Relaxed surfaces of Pt8Al (Cmmm)

Miller indices refer to the conventional cell with roughly a = 3.9 Å, b = 35.4 Å, c = 3.9 Å. A slab's termination, or an adsorbate's site, needn't be the most stable one. Unless it was free, the lattice is the bulk crystal's, which may come from another functional.

A (191) slab (10 Al and 80 Pt atoms), relaxed in r2SCAN:
90
Lattice="5.5317 0 0 1.4247 21.6465 0 0 0 23.3792" pbc="T T F"
Pt 5.599 7.833 7.131
Pt 5.598 12.661 7.14
Pt 1.427 15.079 7.143
Pt 5.626 17.441 7.126
Pt 1.521 19.837 7.14
Pt 1.426 0.639 7.177
Pt 4.236 0.667 7.182
Pt 5.592 3.034 7.162
Pt 2.826 3.084 7.235
Pt 1.421 5.476 7.182
Pt 4.223 5.49 7.183
Pt 1.452 10.242 7.172
Pt 4.218 10.252 7.171
Pt 2.833 12.682 7.206
Pt 4.231 15.107 7.15
Al 2.853 17.523 7.23
Pt 4.257 19.89 7.179
Al 2.83 7.875 7.265
Al 5.591 6.301 9.315
Al 5.593 15.901 9.295
Pt 2.826 6.278 9.428
Pt 1.436 8.65 9.398
Pt 4.21 8.649 9.393
Pt 2.816 15.904 9.37
Pt 4.241 18.244 9.372
Pt 1.458 18.285 9.389
Pt 5.63 20.704 9.446
Pt 2.833 1.482 9.469
Pt 5.59 1.564 9.524
Pt 4.204 3.946 9.528
Pt 1.436 3.957 9.527
Pt 2.827 11.108 9.457
Pt 5.593 11.13 9.499
Pt 1.443 13.559 9.496
Pt 4.209 13.56 9.49
Pt 2.861 20.755 9.46
Pt 1.432 7.074 11.611
Pt 4.209 7.079 11.612
Pt 1.432 16.666 11.572
Pt 4.205 16.673 11.583
Pt 2.838 19.101 11.646
Al 2.822 4.742 11.711
Pt 5.589 4.741 11.709
Pt 2.822 9.542 11.69
Pt 5.587 9.542 11.69
Al 2.821 14.342 11.668
Pt 5.586 14.343 11.67
Pt 5.592 19.172 11.702
Pt 1.476 21.558 11.678
Pt 4.23 21.63 11.733
Pt 1.438 2.411 11.796
Pt 4.212 2.417 11.807
Pt 1.434 12.005 11.768
Pt 4.211 12.01 11.768
Pt 1.434 5.524 13.889
Pt 4.2 5.525 13.883
Pt 2.816 7.975 13.922
Pt 5.582 7.954 13.88
Pt 1.439 15.138 13.851
Pt 4.207 15.127 13.852
Pt 5.584 17.52 13.855
Pt 2.811 17.601 13.91
Pt 1.438 20.026 13.933
Pt 4.206 19.975 13.919
Pt 1.403 0.84 14.007
Pt 4.186 0.799 13.991
Pt 2.827 3.18 14.009
Pt 1.433 10.434 13.986
Pt 4.207 10.434 13.981
Pt 2.817 12.806 13.951
Al 5.582 3.182 14.084
Al 5.584 12.783 14.064
Al 2.79 1.561 16.149
Al 2.814 11.209 16.114
Pt 2.817 16 16.144
Pt 1.412 3.977 16.229
Pt 4.217 4.004 16.236
Pt 2.811 6.402 16.173
Pt 5.577 6.423 16.239
Pt 1.425 8.832 16.208
Pt 4.191 8.841 16.208
Pt 5.576 11.25 16.248
Pt 1.42 13.593 16.196
Pt 4.223 13.608 16.197
Pt 5.583 16.05 16.217
Pt 1.407 18.417 16.198
Pt 4.217 18.445 16.203
Pt 2.811 20.841 16.2
Pt 5.547 20.893 16.239
Pt 5.549 1.642 16.253

A (151) slab (8 Al and 64 Pt atoms), relaxed in r2SCAN:
72
Lattice="5.5317 0 0 1.4061 19.0124 0 0 0 24.2488" pbc="T T F"
Al 2.789 8.408 7.373
Pt 5.585 8.418 7.37
Pt 2.862 16.85 7.593
Pt 5.552 16.838 7.575
Pt 1.41 6.178 7.718
Pt 4.189 6.188 7.713
Pt 4.204 14.56 8.016
Pt 1.427 14.572 8.08
Pt 2.797 3.935 8.318
Pt 5.564 3.914 8.251
Pt 5.56 12.307 8.525
Pt 2.822 12.352 8.521
Pt 1.424 1.643 8.813
Pt 4.171 1.652 8.815
Pt 1.439 10.019 8.948
Pt 4.146 10.018 8.895
Al 4.205 18.415 9.172
Pt 1.433 18.384 9.277
Pt 2.82 7.622 9.711
Al 5.571 7.57 9.709
Pt 2.794 16.067 10.118
Pt 5.585 16.085 10.118
Pt 1.423 5.374 10.358
Pt 4.18 5.365 10.357
Pt 1.43 13.636 10.645
Pt 4.187 13.721 10.675
Pt 2.795 2.997 10.869
Pt 5.56 3.022 10.895
Pt 2.805 11.279 11.057
Pt 5.56 11.332 11.069
Pt 1.402 0.589 11.321
Pt 4.162 0.576 11.313
Pt 1.418 8.927 11.587
Pt 4.193 8.951 11.59
Al 1.426 17.408 11.922
Pt 4.187 17.361 12.001
Pt 5.563 6.681 12.247
Al 2.792 6.634 12.327
Pt 2.801 15.115 12.661
Pt 5.557 15.09 12.659
Pt 1.41 4.44 12.928
Pt 4.182 4.453 12.936
Pt 4.19 12.71 13.18
Pt 1.413 12.763 13.192
Pt 2.784 2.007 13.354
Pt 5.549 2.033 13.38
Pt 5.563 10.321 13.574
Pt 2.789 10.406 13.604
Pt 2.795 18.668 13.891
Pt 5.57 18.677 13.892
Pt 1.425 7.975 14.131
Pt 4.165 7.957 14.13
Pt 1.398 16.42 14.537
Al 4.179 16.472 14.54
Pt 2.785 5.658 14.972
Al 5.545 5.627 15.077
Pt 2.779 14.023 15.3
Pt 1.388 3.386 15.435
Pt 4.173 3.378 15.434
Pt 5.604 14.024 15.353
Pt 1.397 11.69 15.727
Pt 4.19 11.735 15.724
Pt 5.547 1.094 15.931
Pt 2.78 1.115 15.998
Pt 2.791 9.47 16.168
Pt 5.546 9.482 16.233
Pt 2.808 17.863 16.531
Pt 5.561 17.854 16.536
Pt 1.356 7.192 16.656
Pt 4.198 7.204 16.673
Al 1.429 15.634 16.876
Pt 4.166 15.624 16.879

A (010) slab (2 Al and 16 Pt atoms), relaxed in r2SCAN with the first 6 atoms held:
18
Lattice="3.905 0 0 0 3.9181 0 0 0 29.9034" pbc="T T F"
Pt 1.952 0 12.92
Pt 0 1.959 12.945
Pt 1.952 1.959 14.914
Pt 0 0 15.004
Pt 0 1.959 16.926
Pt 1.952 0 17.016
Pt 0 0 7.107
Pt 1.952 1.959 7.207
Pt 1.952 0 9.143
Pt 0 1.959 9.142
Al 0 0 11.023
Pt 1.952 1.959 11.041
Pt 0 0 18.985
Pt 1.952 1.959 19.019
Pt 1.952 0 20.879
Al 0 1.959 20.941
Pt 0 0 22.726
Pt 1.952 1.959 22.71

A (131) slab (8 Al and 64 Pt atoms), relaxed in r2SCAN:
72
Lattice="5.5317 0 0 -1.369 18.1899 0 0 0 24.1249" pbc="T T F"
Pt 1.415 2.776 7.299
Pt 4.114 2.781 7.299
Pt 2.758 8.741 7.29
Pt 0.019 8.782 7.309
Al 1.39 14.891 7.419
Pt 4.176 14.906 7.384
Pt 2.765 0.61 7.985
Pt 1.419 6.561 8.016
Pt 4.126 6.563 8.028
Pt 0.013 12.746 7.983
Pt 2.764 12.765 7.97
Pt -0.006 0.591 8.078
Al 2.771 4.457 8.745
Pt 4.153 10.566 8.749
Pt 0.01 4.454 8.835
Pt 1.386 10.59 8.814
Pt 0.041 16.62 8.824
Pt 2.746 16.61 8.819
Al 4.156 14.263 9.817
Pt 1.38 2.316 9.938
Pt 4.151 2.32 9.939
Pt 0.003 8.249 9.883
Pt 2.783 8.323 9.878
Pt 1.404 14.314 9.851
Pt 1.395 5.944 10.69
Pt 4.163 5.922 10.691
Pt 2.76 12.118 10.718
Pt 0.005 12.15 10.724
Pt 4.157 18.172 10.738
Pt 2.759 0.004 10.751
Pt 0.005 15.874 11.542
Pt 2.773 15.883 11.549
Al 0.008 3.851 11.582
Pt 1.381 9.882 11.63
Pt 4.147 9.952 11.644
Pt 2.771 3.843 11.686
Pt 4.149 13.716 12.439
Pt 2.773 7.607 12.481
Pt 0.006 7.677 12.495
Al 1.38 13.708 12.543
Pt 1.382 1.685 12.582
Pt 4.146 1.676 12.576
Pt 1.382 5.409 13.401
Pt 4.16 5.441 13.407
Pt -0.007 11.615 13.435
Pt 2.757 11.637 13.434
Pt 1.393 17.577 13.387
Pt 4.16 17.555 13.374
Pt 4.136 9.236 14.247
Pt 1.385 9.31 14.241
Pt 0.008 15.243 14.186
Pt 2.768 15.24 14.186
Pt -0.016 3.245 14.274
Al 2.763 3.296 14.308
Pt 1.346 0.94 15.301
Pt 4.174 0.949 15.306
Pt 0.002 6.969 15.31
Pt 1.377 13.105 15.29
Pt 2.766 6.994 15.376
Al 4.148 13.102 15.38
Pt 1.393 16.968 16.047
Pt 1.374 4.813 16.142
Pt -0.032 10.998 16.109
Pt 2.793 10.996 16.097
Pt 4.154 16.949 16.14
Pt 4.156 4.794 16.155
Al -0.002 2.668 16.706
Pt 2.743 2.653 16.741
Pt 1.369 8.777 16.816
Pt 4.161 8.818 16.835
Pt -0.027 14.783 16.826
Pt 2.806 14.778 16.826

A (191) slab (8 Al and 64 Pt atoms), relaxed in RPBE:
72
Lattice="5.6084 0 0 1.446 21.9226 0 0 0 21.2063" pbc="T T F"
Pt 5.679 7.973 7.131
Pt 5.693 17.702 7.117
Pt 1.535 20.127 7.134
Pt 1.445 0.683 7.163
Pt 4.29 0.712 7.17
Pt 5.67 3.124 7.164
Pt 2.864 3.174 7.242
Pt 1.439 5.588 7.191
Pt 4.282 5.606 7.191
Pt 1.478 10.405 7.161
Pt 4.279 10.415 7.163
Pt 2.877 12.895 7.226
Pt 5.681 12.871 7.161
Pt 1.454 15.321 7.162
Pt 4.298 15.337 7.169
Al 2.888 17.774 7.242
Pt 4.31 20.177 7.158
Al 2.87 8.009 7.264
Pt 2.865 6.394 9.45
Al 5.67 6.419 9.376
Pt 1.458 8.793 9.411
Pt 4.273 8.79 9.408
Pt 2.864 16.139 9.415
Al 5.677 16.156 9.36
Pt 1.475 18.538 9.398
Pt 4.295 18.513 9.385
Pt 2.868 1.529 9.462
Pt 5.661 1.603 9.523
Pt 2.872 11.286 9.457
Pt 5.676 11.303 9.505
Pt 1.466 13.782 9.546
Pt 4.276 13.781 9.545
Pt 2.893 21.042 9.47
Pt 5.707 20.997 9.46
Pt 1.456 4.047 9.566
Pt 4.271 4.044 9.562
Pt 1.475 16.936 11.641
Pt 4.268 16.94 11.644
Pt 1.465 7.202 11.66
Pt 4.264 7.202 11.661
Pt 2.864 9.68 11.701
Pt 5.668 9.698 11.75
Pt 2.878 19.38 11.683
Pt 5.672 19.455 11.744
Pt 1.484 21.864 11.736
Pt 4.278 21.909 11.746
Pt 1.456 2.446 11.809
Pt 4.244 2.47 11.822
Al 2.863 4.828 11.847
Pt 5.675 4.844 11.792
Pt 1.473 12.19 11.795
Pt 4.266 12.194 11.798
Al 2.869 14.565 11.83
Pt 5.674 14.59 11.756
Al 5.669 12.975 13.943
Pt 4.229 0.807 14.048
Al 5.651 3.209 13.964
Pt 4.242 5.647 14.037
Pt 1.477 5.663 14.044
Pt 2.859 8.113 14.045
Pt 5.663 8.088 13.98
Pt 1.453 10.579 14.046
Pt 4.26 10.569 14.043
Pt 1.492 15.395 14.015
Pt 4.257 15.377 14.016
Pt 5.675 17.81 13.964
Pt 2.869 17.86 14.042
Pt 1.486 20.301 14.044
Pt 4.25 20.272 14.036
Pt 1.396 0.857 14.073
Pt 2.847 3.282 14.089
Pt 2.86 13.01 14.076

A (191) slab with H added as an adsorbate (8 Al, 1 H and 64 Pt atoms), relaxed in RPBE with the first 36 atoms held:
73
Lattice="5.6084 0 0 1.446 21.9226 0 0 0 21.2063" pbc="T T F"
Pt 1.445 0.683 5.913
Pt 4.29 0.712 5.92
Pt 5.67 3.124 5.914
Pt 1.439 5.588 5.941
Pt 4.282 5.606 5.941
Pt 5.679 7.973 5.881
Pt 1.478 10.405 5.911
Pt 4.279 10.415 5.913
Pt 5.681 12.871 5.911
Pt 1.454 15.321 5.912
Pt 4.298 15.337 5.919
Pt 5.693 17.702 5.867
Pt 1.535 20.127 5.884
Pt 4.31 20.177 5.908
Pt 2.864 3.174 5.992
Al 2.87 8.009 6.014
Pt 2.877 12.895 5.976
Al 2.888 17.774 5.992
Al 5.67 6.419 8.126
Al 5.677 16.156 8.11
Pt 1.475 18.538 8.148
Pt 4.295 18.513 8.135
Pt 2.868 1.529 8.212
Pt 2.865 6.394 8.2
Pt 1.458 8.793 8.161
Pt 4.273 8.79 8.158
Pt 2.872 11.286 8.207
Pt 2.864 16.139 8.165
Pt 2.893 21.042 8.22
Pt 5.707 20.997 8.21
Pt 5.661 1.603 8.273
Pt 1.456 4.047 8.316
Pt 4.271 4.044 8.312
Pt 5.676 11.303 8.255
Pt 1.466 13.782 8.296
Pt 4.276 13.781 8.295
Pt 1.465 7.191 10.411
Pt 4.265 7.191 10.411
Pt 2.864 9.666 10.446
Pt 1.474 16.929 10.408
Pt 4.268 16.932 10.411
Pt 5.677 4.833 10.545
Pt 5.668 9.687 10.504
Pt 1.471 12.175 10.546
Pt 5.674 14.582 10.502
Pt 2.877 19.353 10.453
Pt 5.67 19.443 10.495
Pt 1.485 21.848 10.486
Pt 4.279 21.899 10.497
Pt 1.456 2.434 10.563
Pt 4.245 2.461 10.572
Al 2.862 4.815 10.6
Pt 4.266 12.18 10.55
Al 2.867 14.552 10.579
Al 5.654 3.192 12.716
Pt 5.663 8.058 12.732
Al 5.667 12.944 12.694
Pt 5.674 17.773 12.712
Pt 1.397 0.836 12.829
Pt 4.233 0.789 12.805
Pt 2.848 3.257 12.844
Pt 1.479 5.639 12.801
Pt 4.24 5.622 12.792
Pt 2.859 8.09 12.802
Pt 1.454 10.543 12.802
Pt 4.26 10.532 12.798
Pt 2.859 12.965 12.834
Pt 1.483 15.341 12.766
Pt 4.261 15.323 12.764
Pt 1.481 20.288 12.791
Pt 4.251 20.255 12.78
Pt 2.868 17.806 12.891
H 2.864 17.81 14.444

A (191) slab with H added as an adsorbate (8 Al, 1 H and 64 Pt atoms), relaxed in RPBE with the first 36 atoms held:
73
Lattice="5.6084 0 0 1.446 21.9226 0 0 0 21.2063" pbc="T T F"
Pt 1.445 0.683 5.913
Pt 4.29 0.712 5.92
Pt 5.67 3.124 5.914
Pt 1.439 5.588 5.941
Pt 4.282 5.606 5.941
Pt 5.679 7.973 5.881
Pt 1.478 10.405 5.911
Pt 4.279 10.415 5.913
Pt 5.681 12.871 5.911
Pt 1.454 15.321 5.912
Pt 4.298 15.337 5.919
Pt 5.693 17.702 5.867
Pt 1.535 20.127 5.884
Pt 4.31 20.177 5.908
Pt 2.864 3.174 5.992
Al 2.87 8.009 6.014
Pt 2.877 12.895 5.976
Al 2.888 17.774 5.992
Al 5.67 6.419 8.126
Al 5.677 16.156 8.11
Pt 1.475 18.538 8.148
Pt 4.295 18.513 8.135
Pt 2.868 1.529 8.212
Pt 2.865 6.394 8.2
Pt 1.458 8.793 8.161
Pt 4.273 8.79 8.158
Pt 2.872 11.286 8.207
Pt 2.864 16.139 8.165
Pt 2.893 21.042 8.22
Pt 5.707 20.997 8.21
Pt 5.661 1.603 8.273
Pt 1.456 4.047 8.316
Pt 4.271 4.044 8.312
Pt 5.676 11.303 8.255
Pt 1.466 13.782 8.296
Pt 4.276 13.781 8.295
Pt 1.464 7.199 10.41
Pt 4.264 7.199 10.41
Pt 2.863 9.678 10.444
Pt 1.473 16.923 10.397
Pt 4.262 16.925 10.403
Pt 2.876 19.377 10.43
Pt 5.676 4.841 10.545
Pt 5.667 9.703 10.5
Pt 5.674 14.589 10.522
Pt 5.669 19.453 10.49
Pt 1.483 21.862 10.487
Pt 4.276 21.912 10.498
Pt 1.456 2.442 10.562
Pt 4.246 2.47 10.576
Al 2.861 4.824 10.597
Pt 1.476 12.194 10.553
Pt 4.258 12.201 10.556
Al 2.866 14.559 10.627
Al 5.655 3.214 12.718
Pt 5.661 8.086 12.729
Al 5.666 12.966 12.685
Pt 5.667 17.804 12.708
Pt 4.224 0.8 12.802
Pt 1.39 0.86 12.834
Pt 2.847 3.28 12.842
Pt 4.236 5.645 12.789
Pt 1.475 5.662 12.799
Pt 2.857 8.108 12.8
Pt 1.455 10.564 12.793
Pt 4.255 10.552 12.788
Pt 1.474 15.414 12.837
Pt 4.273 15.385 12.835
Pt 2.862 17.903 12.789
Pt 1.476 20.311 12.802
Pt 4.251 20.279 12.791
Pt 2.858 12.986 12.904
H 2.845 14.571 13.824

A (191) slab with H added as an adsorbate (8 Al, 1 H and 64 Pt atoms), relaxed in RPBE with the first 36 atoms held:
73
Lattice="5.6084 0 0 1.446 21.9226 0 0 0 21.2063" pbc="T T F"
Pt 1.445 0.683 5.913
Pt 4.29 0.712 5.92
Pt 5.67 3.124 5.914
Pt 1.439 5.588 5.941
Pt 4.282 5.606 5.941
Pt 5.679 7.973 5.881
Pt 1.478 10.405 5.911
Pt 4.279 10.415 5.913
Pt 5.681 12.871 5.911
Pt 1.454 15.321 5.912
Pt 4.298 15.337 5.919
Pt 5.693 17.702 5.867
Pt 1.535 20.127 5.884
Pt 4.31 20.177 5.908
Pt 2.864 3.174 5.992
Al 2.87 8.009 6.014
Pt 2.877 12.895 5.976
Al 2.888 17.774 5.992
Al 5.67 6.419 8.126
Al 5.677 16.156 8.11
Pt 1.475 18.538 8.148
Pt 4.295 18.513 8.135
Pt 2.868 1.529 8.212
Pt 2.865 6.394 8.2
Pt 1.458 8.793 8.161
Pt 4.273 8.79 8.158
Pt 2.872 11.286 8.207
Pt 2.864 16.139 8.165
Pt 2.893 21.042 8.22
Pt 5.707 20.997 8.21
Pt 5.661 1.603 8.273
Pt 1.456 4.047 8.316
Pt 4.271 4.044 8.312
Pt 5.676 11.303 8.255
Pt 1.466 13.782 8.296
Pt 4.276 13.781 8.295
Pt 1.451 7.203 10.418
Pt 4.249 7.208 10.427
Pt 1.475 16.933 10.389
Pt 4.271 16.935 10.393
Pt 2.88 19.373 10.435
Pt 5.669 4.842 10.534
Pt 2.859 9.68 10.458
Pt 5.666 9.694 10.517
Pt 1.469 12.178 10.548
Pt 4.263 12.192 10.543
Pt 5.679 14.583 10.513
Pt 5.673 19.454 10.496
Pt 1.488 21.855 10.489
Pt 4.281 21.905 10.498
Pt 1.458 2.438 10.564
Pt 4.25 2.461 10.572
Al 2.857 4.817 10.591
Al 2.868 14.566 10.581
Al 5.66 3.192 12.715
Al 5.664 12.975 12.694
Pt 5.679 17.807 12.718
Pt 1.402 0.833 12.832
Pt 4.237 0.784 12.805
Pt 2.861 3.239 12.846
Pt 1.469 5.596 12.79
Pt 4.231 5.606 12.785
Pt 2.893 8.073 12.825
Pt 5.633 8.052 12.775
Pt 1.448 10.622 12.829
Pt 4.258 10.586 12.785
Pt 2.866 13.028 12.822
Pt 1.495 15.402 12.773
Pt 4.261 15.385 12.773
Pt 2.874 17.856 12.8
Pt 1.489 20.287 12.805
Pt 4.255 20.26 12.794
H 1.47 8.78 13.653

A (191) slab with OH added as an adsorbate (8 Al, 1 H, 1 O and 64 Pt atoms), relaxed in RPBE with the first 36 atoms held:
74
Lattice="5.6084 0 0 1.446 21.9226 0 0 0 21.2063" pbc="T T F"
Pt 1.445 0.683 5.913
Pt 4.29 0.712 5.92
Pt 5.67 3.124 5.914
Pt 1.439 5.588 5.941
Pt 4.282 5.606 5.941
Pt 5.679 7.973 5.881
Pt 1.478 10.405 5.911
Pt 4.279 10.415 5.913
Pt 5.681 12.871 5.911
Pt 1.454 15.321 5.912
Pt 4.298 15.337 5.919
Pt 5.693 17.702 5.867
Pt 1.535 20.127 5.884
Pt 4.31 20.177 5.908
Pt 2.864 3.174 5.992
Al 2.87 8.009 6.014
Pt 2.877 12.895 5.976
Al 2.888 17.774 5.992
Al 5.67 6.419 8.126
Al 5.677 16.156 8.11
Pt 1.475 18.538 8.148
Pt 4.295 18.513 8.135
Pt 2.868 1.529 8.212
Pt 2.865 6.394 8.2
Pt 1.458 8.793 8.161
Pt 4.273 8.79 8.158
Pt 2.872 11.286 8.207
Pt 2.864 16.139 8.165
Pt 2.893 21.042 8.22
Pt 5.707 20.997 8.21
Pt 5.661 1.603 8.273
Pt 1.456 4.047 8.316
Pt 4.271 4.044 8.312
Pt 5.676 11.303 8.255
Pt 1.466 13.782 8.296
Pt 4.276 13.781 8.295
Pt 1.461 7.203 10.397
Pt 4.274 7.211 10.391
Pt 2.861 9.688 10.447
Pt 1.474 16.928 10.389
Pt 4.268 16.934 10.395
Pt 2.88 19.366 10.434
Pt 5.666 9.709 10.502
Pt 1.471 12.191 10.547
Pt 5.673 14.586 10.511
Pt 5.672 19.445 10.495
Pt 1.487 21.845 10.471
Pt 4.283 21.897 10.478
Pt 1.442 2.433 10.574
Pt 4.266 2.461 10.591
Al 2.861 4.82 10.551
Pt 5.676 4.813 10.583
Pt 4.262 12.197 10.55
Al 2.867 14.565 10.585
Pt 4.213 5.723 12.733
Pt 5.654 8.122 12.738
Al 5.665 12.985 12.7
Pt 5.673 17.796 12.721
Pt 4.231 0.75 12.766
Pt 1.419 0.792 12.779
Pt 2.846 3.333 12.758
Pt 1.481 5.739 12.754
Pt 2.852 8.168 12.815
Pt 1.445 10.597 12.808
Pt 4.254 10.584 12.802
Pt 2.856 13.017 12.831
Pt 1.485 15.393 12.776
Pt 4.252 15.377 12.775
Pt 2.865 17.842 12.804
Pt 4.252 20.233 12.799
Pt 1.485 20.264 12.802
Al 5.623 3.102 13.057
O 5.78 3.34 14.789
H 5.133 3.856 15.293

A (191) slab with OH added as an adsorbate (8 Al, 1 H, 1 O and 64 Pt atoms), relaxed in RPBE with the first 36 atoms held:
74
Lattice="5.6084 0 0 1.446 21.9226 0 0 0 21.2063" pbc="T T F"
Pt 1.445 0.683 5.913
Pt 4.29 0.712 5.92
Pt 5.67 3.124 5.914
Pt 1.439 5.588 5.941
Pt 4.282 5.606 5.941
Pt 5.679 7.973 5.881
Pt 1.478 10.405 5.911
Pt 4.279 10.415 5.913
Pt 5.681 12.871 5.911
Pt 1.454 15.321 5.912
Pt 4.298 15.337 5.919
Pt 5.693 17.702 5.867
Pt 1.535 20.127 5.884
Pt 4.31 20.177 5.908
Pt 2.864 3.174 5.992
Al 2.87 8.009 6.014
Pt 2.877 12.895 5.976
Al 2.888 17.774 5.992
Al 5.67 6.419 8.126
Al 5.677 16.156 8.11
Pt 1.475 18.538 8.148
Pt 4.295 18.513 8.135
Pt 2.868 1.529 8.212
Pt 2.865 6.394 8.2
Pt 1.458 8.793 8.161
Pt 4.273 8.79 8.158
Pt 2.872 11.286 8.207
Pt 2.864 16.139 8.165
Pt 2.893 21.042 8.22
Pt 5.707 20.997 8.21
Pt 5.661 1.603 8.273
Pt 1.456 4.047 8.316
Pt 4.271 4.044 8.312
Pt 5.676 11.303 8.255
Pt 1.466 13.782 8.296
Pt 4.276 13.781 8.295
Pt 1.467 7.19 10.409
Pt 4.266 7.188 10.41
Pt 2.868 9.665 10.429
Pt 1.474 16.938 10.376
Pt 4.282 16.946 10.374
Pt 2.881 19.385 10.433
Pt 5.679 4.835 10.547
Pt 5.673 9.684 10.485
Al 2.872 14.565 10.54
Pt 5.677 14.557 10.547
Pt 5.675 19.469 10.496
Pt 1.488 21.865 10.489
Pt 4.28 21.917 10.5
Pt 1.458 2.443 10.565
Pt 4.247 2.469 10.575
Al 2.865 4.821 10.599
Pt 1.46 12.183 10.563
Pt 4.289 12.177 10.555
Al 5.656 3.211 12.723
Pt 5.669 8.061 12.727
Pt 2.898 13.061 12.738
Pt 1.511 15.469 12.725
Pt 4.248 15.464 12.719
Pt 5.679 17.851 12.722
Pt 4.236 0.817 12.809
Pt 1.403 0.858 12.837
Pt 2.848 3.274 12.847
Pt 1.482 5.648 12.802
Pt 4.247 5.63 12.797
Pt 2.865 8.079 12.808
Pt 1.479 10.527 12.752
Pt 4.257 10.511 12.757
Pt 2.874 17.912 12.808
Pt 1.486 20.324 12.811
Pt 4.257 20.297 12.8
Al 5.642 12.897 13.019
O 5.74 13.196 14.748
H 6.283 12.63 15.317
